Relaxed structures from a DFT study of CH3N(CH2)NH2 adsorbed on Mo/N-terminated β-Mo2N(001)

They can include metastable forms and reference structures, such as a clean host or a free molecule. Learned potentials proposed many of the starting structures, and made any amorphous part.

A slab (C2H7Mo72N38), relaxed in rev-vdW-DF2 with the first 72 atoms held:
119
Lattice="12.0037 0 0 -3.0009 9.0027 0 0 0 27.5" pbc="T T F"
Mo 1.511 1.5 6
Mo 7.512 1.5 6
Mo -1.49 4.501 6
Mo 4.511 4.501 6
Mo 1.51 7.502 6
Mo 7.512 7.502 6
N 0.01 0 6.094
N 6.012 0 6.094
N 3.011 3.001 6.094
N 9.013 3.001 6.094
N 0.01 6.002 6.094
N 6.012 6.002 6.094
Mo 4.511 1.5 6.189
Mo 10.513 1.5 6.189
Mo 1.511 4.501 6.189
Mo 7.512 4.501 6.189
Mo -1.49 7.502 6.189
Mo 4.511 7.502 6.189
Mo 3.011 0 7.997
Mo 9.013 0 7.997
Mo 0.01 3.001 7.997
Mo 6.012 3.001 7.997
Mo 3.011 6.002 7.997
Mo 9.013 6.002 7.997
N 1.511 1.5 8.091
N 7.512 1.5 8.091
N -1.49 4.501 8.091
N 4.511 4.501 8.091
N 1.51 7.502 8.091
N 7.512 7.502 8.091
Mo 0.01 0 8.185
Mo 6.012 0 8.185
Mo 3.011 3.001 8.185
Mo 9.013 3.001 8.185
Mo 0.01 6.002 8.185
Mo 6.012 6.002 8.185
Mo 4.511 1.5 9.993
Mo 10.513 1.5 9.993
Mo 1.511 4.501 9.993
Mo 7.512 4.501 9.993
Mo -1.49 7.502 9.993
Mo 4.511 7.502 9.993
N 3.011 0 10.088
N 9.013 0 10.088
N 0.01 3.001 10.088
N 6.012 3.001 10.088
N 3.011 6.002 10.088
N 9.013 6.002 10.088
Mo 1.511 1.5 10.182
Mo 7.512 1.5 10.182
Mo -1.49 4.501 10.182
Mo 4.511 4.501 10.182
Mo 1.51 7.502 10.182
Mo 7.512 7.502 10.182
Mo 0.01 0 11.99
Mo 6.012 0 11.99
Mo 3.011 3.001 11.99
Mo 9.013 3.001 11.99
Mo 0.01 6.002 11.99
Mo 6.012 6.002 11.99
N 4.511 1.5 12.084
N 10.513 1.5 12.084
N 1.511 4.501 12.084
N 7.512 4.501 12.084
N -1.49 7.502 12.084
N 4.511 7.502 12.084
Mo 3.011 0 12.178
Mo 9.013 0 12.178
Mo 0.01 3.001 12.178
Mo 6.012 3.001 12.178
Mo 3.011 6.002 12.178
Mo 9.013 6.002 12.178
N 6.009 6.005 14.023
N 6.01 0.005 14.067
N 3.013 3.001 14.059
N 9.01 3.003 14.052
Mo 4.507 4.518 14.149
N 0.014 6.001 14.059
Mo 7.504 7.495 14.149
N -2.983 8.997 14.062
Mo 1.517 1.497 14.16
Mo 7.501 1.5 14.165
Mo -1.484 4.506 14.15
Mo 1.504 7.516 14.159
Mo 4.496 1.486 14.265
Mo 10.515 1.488 14.258
Mo 1.522 4.504 14.266
Mo 7.531 4.51 14.26
Mo -1.455 7.527 14.254
Mo 4.525 7.495 14.268
Mo 9.013 0.009 15.995
Mo 9.08 2.942 16.04
Mo 0.013 2.992 15.986
Mo 6.058 3.069 15.997
Mo 8.932 5.92 16.041
Mo 2.99 6.015 15.989
Mo 0.01 9 15.989
Mo 0.022 0.012 16.057
Mo 2.986 2.98 16.058
Mo 0.029 5.983 16.056
Mo 6.04 5.977 16.086
Mo 3.032 8.979 16.063
N 1.512 1.489 16.345
N 7.515 1.505 16.323
N -1.464 4.483 16.304
N 4.461 4.521 16.267
N 1.499 7.515 16.335
N 7.505 7.543 16.277
N 6.359 3.821 18.133
C 8.195 5.445 18.104
N 6.695 5.261 18.156
H 5.41 3.737 18.522
H 8.672 4.599 18.641
H 8.404 6.352 18.694
H 7.008 3.322 18.765
H 5.002 5.733 19.334
H 6.301 6.953 19.325
C 6.093 5.876 19.359
H 6.523 5.441 20.28

A slab (C2H7Mo72N38), relaxed in rev-vdW-DF2 with the first 72 atoms held:
119
Lattice="12.0037 0 0 -3.0009 9.0027 0 0 0 27.5" pbc="T T F"
Mo 1.511 1.5 6
Mo 7.512 1.5 6
Mo -1.49 4.501 6
Mo 4.511 4.501 6
Mo 1.51 7.502 6
Mo 7.512 7.502 6
N 0.01 0 6.094
N 6.012 0 6.094
N 3.011 3.001 6.094
N 9.013 3.001 6.094
N 0.01 6.002 6.094
N 6.012 6.002 6.094
Mo 4.511 1.5 6.189
Mo 10.513 1.5 6.189
Mo 1.511 4.501 6.189
Mo 7.512 4.501 6.189
Mo -1.49 7.502 6.189
Mo 4.511 7.502 6.189
Mo 3.011 0 7.997
Mo 9.013 0 7.997
Mo 0.01 3.001 7.997
Mo 6.012 3.001 7.997
Mo 3.011 6.002 7.997
Mo 9.013 6.002 7.997
N 1.511 1.5 8.091
N 7.512 1.5 8.091
N -1.49 4.501 8.091
N 4.511 4.501 8.091
N 1.51 7.502 8.091
N 7.512 7.502 8.091
Mo 0.01 0 8.185
Mo 6.012 0 8.185
Mo 3.011 3.001 8.185
Mo 9.013 3.001 8.185
Mo 0.01 6.002 8.185
Mo 6.012 6.002 8.185
Mo 4.511 1.5 9.993
Mo 10.513 1.5 9.993
Mo 1.511 4.501 9.993
Mo 7.512 4.501 9.993
Mo -1.49 7.502 9.993
Mo 4.511 7.502 9.993
N 3.011 0 10.088
N 9.013 0 10.088
N 0.01 3.001 10.088
N 6.012 3.001 10.088
N 3.011 6.002 10.088
N 9.013 6.002 10.088
Mo 1.511 1.5 10.182
Mo 7.512 1.5 10.182
Mo -1.49 4.501 10.182
Mo 4.511 4.501 10.182
Mo 1.51 7.502 10.182
Mo 7.512 7.502 10.182
Mo 0.01 0 11.99
Mo 6.012 0 11.99
Mo 3.011 3.001 11.99
Mo 9.013 3.001 11.99
Mo 0.01 6.002 11.99
Mo 6.012 6.002 11.99
N 4.511 1.5 12.084
N 10.513 1.5 12.084
N 1.511 4.501 12.084
N 7.512 4.501 12.084
N -1.49 7.502 12.084
N 4.511 7.502 12.084
Mo 3.011 0 12.178
Mo 9.013 0 12.178
Mo 0.01 3.001 12.178
Mo 6.012 3.001 12.178
Mo 3.011 6.002 12.178
Mo 9.013 6.002 12.178
N 0.017 6.001 14.022
N 6.012 0.002 14.06
Mo 1.523 1.5 14.147
N 3.016 2.997 14.062
N 9.007 3.009 14.061
Mo -1.482 4.506 14.143
N 6.009 6.004 14.065
N -2.992 8.996 14.051
Mo 7.511 1.505 14.16
Mo 4.521 4.49 14.16
Mo 1.509 7.488 14.154
Mo 7.503 7.5 14.167
Mo 4.541 1.529 14.256
Mo 10.513 1.514 14.255
Mo 1.501 4.512 14.267
Mo 7.492 4.49 14.265
Mo -1.482 7.52 14.261
Mo 4.502 7.501 14.269
Mo 9.009 0.005 15.988
Mo 11.959 0.074 16.039
Mo 0.009 2.989 15.989
Mo 6.013 3.002 15.989
Mo 3.029 5.988 15.991
Mo 9.072 6.054 16
Mo -0.066 8.913 16.041
Mo 6.022 0.009 16.056
Mo 2.988 3.023 16.056
Mo 8.993 2.97 16.059
Mo -0.016 6.029 16.085
Mo 5.992 6.014 16.063
N 1.51 1.512 16.305
N 7.502 1.498 16.343
N -1.488 4.462 16.26
N 4.521 4.487 16.337
N 1.56 7.479 16.282
N 7.502 7.522 16.321
N 9.834 6.343 18.137
C -0.545 8.177 18.104
N -0.73 6.678 18.155
H 9.751 5.392 18.521
H -1.395 8.656 18.634
H 0.359 8.386 18.699
H 9.339 6.989 18.775
H -0.253 4.981 19.326
H 0.967 6.281 19.317
C -0.109 6.072 19.354
H -0.542 6.5 20.277

A slab (C2H7Mo72N38), relaxed in rev-vdW-DF2 with the first 72 atoms held:
119
Lattice="12.0037 0 0 -3.0009 9.0027 0 0 0 27.5" pbc="T T F"
Mo 1.511 1.5 6
Mo 7.512 1.5 6
Mo -1.49 4.501 6
Mo 4.511 4.501 6
Mo 1.51 7.502 6
Mo 7.512 7.502 6
N 0.01 0 6.094
N 6.012 0 6.094
N 3.011 3.001 6.094
N 9.013 3.001 6.094
N 0.01 6.002 6.094
N 6.012 6.002 6.094
Mo 4.511 1.5 6.189
Mo 10.513 1.5 6.189
Mo 1.511 4.501 6.189
Mo 7.512 4.501 6.189
Mo -1.49 7.502 6.189
Mo 4.511 7.502 6.189
Mo 3.011 0 7.997
Mo 9.013 0 7.997
Mo 0.01 3.001 7.997
Mo 6.012 3.001 7.997
Mo 3.011 6.002 7.997
Mo 9.013 6.002 7.997
N 1.511 1.5 8.091
N 7.512 1.5 8.091
N -1.49 4.501 8.091
N 4.511 4.501 8.091
N 1.51 7.502 8.091
N 7.512 7.502 8.091
Mo 0.01 0 8.185
Mo 6.012 0 8.185
Mo 3.011 3.001 8.185
Mo 9.013 3.001 8.185
Mo 0.01 6.002 8.185
Mo 6.012 6.002 8.185
Mo 4.511 1.5 9.993
Mo 10.513 1.5 9.993
Mo 1.511 4.501 9.993
Mo 7.512 4.501 9.993
Mo -1.49 7.502 9.993
Mo 4.511 7.502 9.993
N 3.011 0 10.088
N 9.013 0 10.088
N 0.01 3.001 10.088
N 6.012 3.001 10.088
N 3.011 6.002 10.088
N 9.013 6.002 10.088
Mo 1.511 1.5 10.182
Mo 7.512 1.5 10.182
Mo -1.49 4.501 10.182
Mo 4.511 4.501 10.182
Mo 1.51 7.502 10.182
Mo 7.512 7.502 10.182
Mo 0.01 0 11.99
Mo 6.012 0 11.99
Mo 3.011 3.001 11.99
Mo 9.013 3.001 11.99
Mo 0.01 6.002 11.99
Mo 6.012 6.002 11.99
N 4.511 1.5 12.084
N 10.513 1.5 12.084
N 1.511 4.501 12.084
N 7.512 4.501 12.084
N -1.49 7.502 12.084
N 4.511 7.502 12.084
Mo 3.011 0 12.178
Mo 9.013 0 12.178
Mo 0.01 3.001 12.178
Mo 6.012 3.001 12.178
Mo 3.011 6.002 12.178
Mo 9.013 6.002 12.178
N 9.014 2.993 14.025
N 6 6.01 14.019
N 6.006 0.004 14.069
N 3.007 3.002 14.063
Mo -1.496 4.492 14.135
N 0.009 6 14.06
N -2.992 8.996 14.062
Mo 1.512 1.493 14.161
Mo 7.529 1.514 14.169
Mo 4.523 4.529 14.16
Mo 1.507 7.504 14.169
Mo 7.491 7.502 14.153
Mo 4.509 1.502 14.265
Mo 10.495 1.5 14.277
Mo 1.516 4.503 14.26
Mo 7.507 4.506 14.266
Mo -1.47 7.517 14.261
Mo 4.528 7.502 14.272
Mo 9.007 0 15.996
Mo 0.017 2.998 15.98
Mo 5.97 2.963 15.957
Mo 3.01 5.984 15.984
Mo 8.98 5.964 15.988
Mo 0.008 8.997 15.981
Mo 0.025 0.044 16.057
Mo 2.992 2.998 16.06
Mo 8.97 3.05 16.094
Mo 6.083 5.935 16.131
Mo 0.063 6.03 16.057
Mo 3.014 8.977 16.063
N -1.443 4.504 16.247
N 1.528 1.499 16.34
N 7.498 1.502 16.319
N 4.502 4.497 16.303
N 7.516 7.541 16.273
N 1.528 7.515 16.352
N 8.393 5.326 18.137
N 8.742 3.891 18.196
C 6.887 5.475 18.165
H 9.71 3.842 18.542
H 6.454 4.599 18.69
H 6.682 6.357 18.793
H 8.131 3.437 18.894
H -1.869 5.906 19.19
H 8.809 7.095 19.177
C 9.044 6.027 19.266
H 8.672 5.642 20.234

A slab (C2H7Mo72N38), relaxed in rev-vdW-DF2 with the first 72 atoms held:
119
Lattice="12.0037 0 0 -3.0009 9.0027 0 0 0 27.5" pbc="T T F"
Mo 1.511 1.5 6
Mo 7.512 1.5 6
Mo -1.49 4.501 6
Mo 4.511 4.501 6
Mo 1.51 7.502 6
Mo 7.512 7.502 6
N 0.01 0 6.094
N 6.012 0 6.094
N 3.011 3.001 6.094
N 9.013 3.001 6.094
N 0.01 6.002 6.094
N 6.012 6.002 6.094
Mo 4.511 1.5 6.189
Mo 10.513 1.5 6.189
Mo 1.511 4.501 6.189
Mo 7.512 4.501 6.189
Mo -1.49 7.502 6.189
Mo 4.511 7.502 6.189
Mo 3.011 0 7.997
Mo 9.013 0 7.997
Mo 0.01 3.001 7.997
Mo 6.012 3.001 7.997
Mo 3.011 6.002 7.997
Mo 9.013 6.002 7.997
N 1.511 1.5 8.091
N 7.512 1.5 8.091
N -1.49 4.501 8.091
N 4.511 4.501 8.091
N 1.51 7.502 8.091
N 7.512 7.502 8.091
Mo 0.01 0 8.185
Mo 6.012 0 8.185
Mo 3.011 3.001 8.185
Mo 9.013 3.001 8.185
Mo 0.01 6.002 8.185
Mo 6.012 6.002 8.185
Mo 4.511 1.5 9.993
Mo 10.513 1.5 9.993
Mo 1.511 4.501 9.993
Mo 7.512 4.501 9.993
Mo -1.49 7.502 9.993
Mo 4.511 7.502 9.993
N 3.011 0 10.088
N 9.013 0 10.088
N 0.01 3.001 10.088
N 6.012 3.001 10.088
N 3.011 6.002 10.088
N 9.013 6.002 10.088
Mo 1.511 1.5 10.182
Mo 7.512 1.5 10.182
Mo -1.49 4.501 10.182
Mo 4.511 4.501 10.182
Mo 1.51 7.502 10.182
Mo 7.512 7.502 10.182
Mo 0.01 0 11.99
Mo 6.012 0 11.99
Mo 3.011 3.001 11.99
Mo 9.013 3.001 11.99
Mo 0.01 6.002 11.99
Mo 6.012 6.002 11.99
N 4.511 1.5 12.084
N 10.513 1.5 12.084
N 1.511 4.501 12.084
N 7.512 4.501 12.084
N -1.49 7.502 12.084
N 4.511 7.502 12.084
Mo 3.011 0 12.178
Mo 9.013 0 12.178
Mo 0.01 3.001 12.178
Mo 6.012 3.001 12.178
Mo 3.011 6.002 12.178
Mo 9.013 6.002 12.178
N 2.999 3.009 14.019
N 3.013 8.995 14.025
N 0.006 0.001 14.063
Mo 7.507 1.491 14.136
N 9.011 2.999 14.06
N 0.005 6.005 14.069
N 6.011 5.995 14.062
Mo 1.522 1.528 14.16
Mo -1.494 4.503 14.169
Mo 4.49 4.501 14.153
Mo 1.527 7.516 14.168
Mo 7.513 7.495 14.161
Mo 4.506 1.505 14.266
Mo 10.519 1.502 14.26
Mo 1.527 4.501 14.272
Mo 7.533 4.516 14.261
Mo -1.493 7.504 14.265
Mo 4.493 7.502 14.277
Mo 0.009 2.982 15.984
Mo 5.98 2.963 15.988
Mo 3.005 6.002 15.995
Mo 9.011 5.996 15.981
Mo -0.032 8.964 15.957
Mo 6.019 8.999 15.98
Mo 5.969 0.05 16.094
Mo 3.083 2.934 16.131
Mo 9.066 3.028 16.057
Mo 0.013 5.977 16.063
Mo 6.027 6.046 16.056
Mo 8.994 9 16.06
N 7.56 1.503 16.248
N 1.501 1.496 16.304
N 4.516 4.541 16.272
N 1.496 7.505 16.319
N 7.53 7.501 16.34
N -1.473 4.515 16.351
N 5.394 2.328 18.138
N 5.735 0.889 18.195
C 3.89 2.486 18.168
H 6.698 0.834 18.549
H 3.453 1.622 18.708
H 3.694 3.379 18.783
H 5.114 0.437 18.887
H 7.142 2.887 19.192
H 5.83 4.092 19.18
C 6.053 3.021 19.267
H 5.677 2.64 20.235
